Relaxed point defects in NaLaSiSe4 (P21)

Each is one defect in a periodic cell, named by the atoms that it adds and removes. Nearby atoms may have rearranged, and its site needn't be the most stable one. Unless it was free, the lattice is the bulk crystal's, which may come from another functional.

One interstitial H atom (HLa8Na8Se32Si8, charge +1), loosely relaxed in r2SCAN+rVV10:
57
Lattice="-4.3295 6.9852 -7.9332 -4.3295 -6.9852 -7.9332 -13.556 0 -0.2057" pbc="T T T"
Na -20.815 -0.145 -15.621
Na -13.921 -0.175 -15.459
Se -9.473 -1.688 -13.971
Se -16.219 -1.628 -14.025
Se -9.049 1.804 -13.818
H -18.294 -0.36 -13.274
Se -19.291 0.638 -12.718
Se -12.346 0.441 -12.535
La -15.201 0.008 -11.56
La -8.696 -0.13 -11.48
Se -14.137 3.976 -11.359
Se -14.193 -3.029 -11.335
Se -7.377 -2.998 -11.258
Se -7.308 3.944 -11.287
Si -18.651 0.279 -10.423
Si -11.921 0.203 -10.293
Se -17.506 -1.629 -10.17
Se -17.183 -5.121 -9.979
Se -17.126 1.892 -10.042
Se -10.367 -5.174 -9.897
Se -10.767 -1.727 -9.945
Se -10.37 1.805 -9.827
Se -6.975 0.546 -9.083
Se -13.733 0.408 -9.004
Na -12.722 -3.806 -8.515
Na -12.729 3.289 -8.499
Na -5.981 -3.866 -8.362
Na -5.896 3.375 -8.414
Na -16.333 -0.22 -7.606
Na -9.438 -0.236 -7.473
Se -15.282 -3.069 -7.093
Se -15.31 4.024 -7.027
Se -8.485 -3.129 -6.947
Se -8.566 3.933 -6.937
Se -11.772 -1.606 -6.154
Se -11.529 -5.143 -5.995
Se -5.076 -1.681 -6.027
Se -11.548 1.837 -6.02
Se -4.739 1.818 -5.924
Si -10.291 -3.264 -5.641
Si -3.517 -3.274 -5.558
Si -10.353 3.719 -5.618
Si -3.567 3.719 -5.54
Se -14.85 0.428 -4.772
Se -8.067 0.453 -4.653
La -13.668 -3.326 -4.572
La -13.745 3.401 -4.541
La -6.942 -3.533 -4.404
La -7.003 3.434 -4.427
La -10.921 0.031 -3.646
La -4.165 -0.045 -3.563
Si -14.354 0.218 -2.552
Si -7.567 0.186 -2.434
Se -13.099 -1.635 -2.17
Se -6.352 -1.697 -2.066
Se -9.371 0.328 -1.111
Se -2.599 0.294 -1.027

One interstitial H atom (HLa8Na8Se32Si8, charge -1), loosely relaxed in r2SCAN+rVV10:
57
Lattice="-4.3295 6.9852 -7.9332 -4.3295 -6.9852 -7.9332 -13.556 0 -0.2057" pbc="T T T"
Na -20.754 -0.281 -15.683
Na -13.833 -0.218 -15.477
Se -16.147 -1.666 -14.082
Se -15.798 1.791 -13.949
H -20.093 2.445 -13.272
Se -19.071 0.082 -12.719
Se -12.383 0.492 -12.631
La -8.461 -0.059 -11.57
La -15.246 -0.038 -11.602
Se -14.119 -3.02 -11.392
Se -14.056 3.98 -11.37
Se -7.447 -3.088 -11.31
Se -7.4 4.151 -11.152
Si -18.64 0.114 -10.479
Si -11.863 0.238 -10.428
Se -17.135 -5.164 -10.055
Se -10.665 -1.66 -10.072
Se -17.162 1.801 -10.054
Se -17.409 -1.724 -10.025
Se -10.429 -5.13 -9.899
Se -10.302 1.825 -9.934
Se -13.654 0.367 -9.097
Se -6.927 0.348 -9.031
Na -12.662 3.242 -8.557
Na -5.971 3.28 -8.553
Na -12.776 -3.708 -8.498
Na -5.807 -3.671 -8.343
Na -16.405 -0.044 -7.602
Na -9.535 -0.293 -7.546
Se -15.243 -2.703 -7.181
Se -15.316 3.852 -7.116
Se -8.481 -3.113 -6.961
Se -8.512 3.856 -6.987
Se -11.834 -1.71 -6.136
Se -5.09 5.306 -6.088
Se -4.703 -5.177 -5.972
Se -4.948 -1.722 -5.965
Se -11.557 1.828 -6.031
Se -4.807 1.807 -5.989
Si -10.312 3.686 -5.668
Si -10.279 -3.294 -5.631
Si -3.573 3.674 -5.609
Si -3.258 -3.438 -5.482
Se -14.889 0.576 -4.804
La -13.88 -3.646 -4.665
Se -8.09 0.475 -4.666
La -6.818 -3.474 -4.465
La -6.952 3.463 -4.46
La -13.767 3.558 -4.542
La -10.967 -0.061 -3.701
La -4.183 0.013 -3.587
Si -14.373 0.233 -2.614
Si -7.612 0.221 -2.444
Se -13.201 -1.697 -2.314
Se -6.38 -1.642 -2.06
Se -9.431 0.368 -1.145
Se -2.589 0.447 -1.056
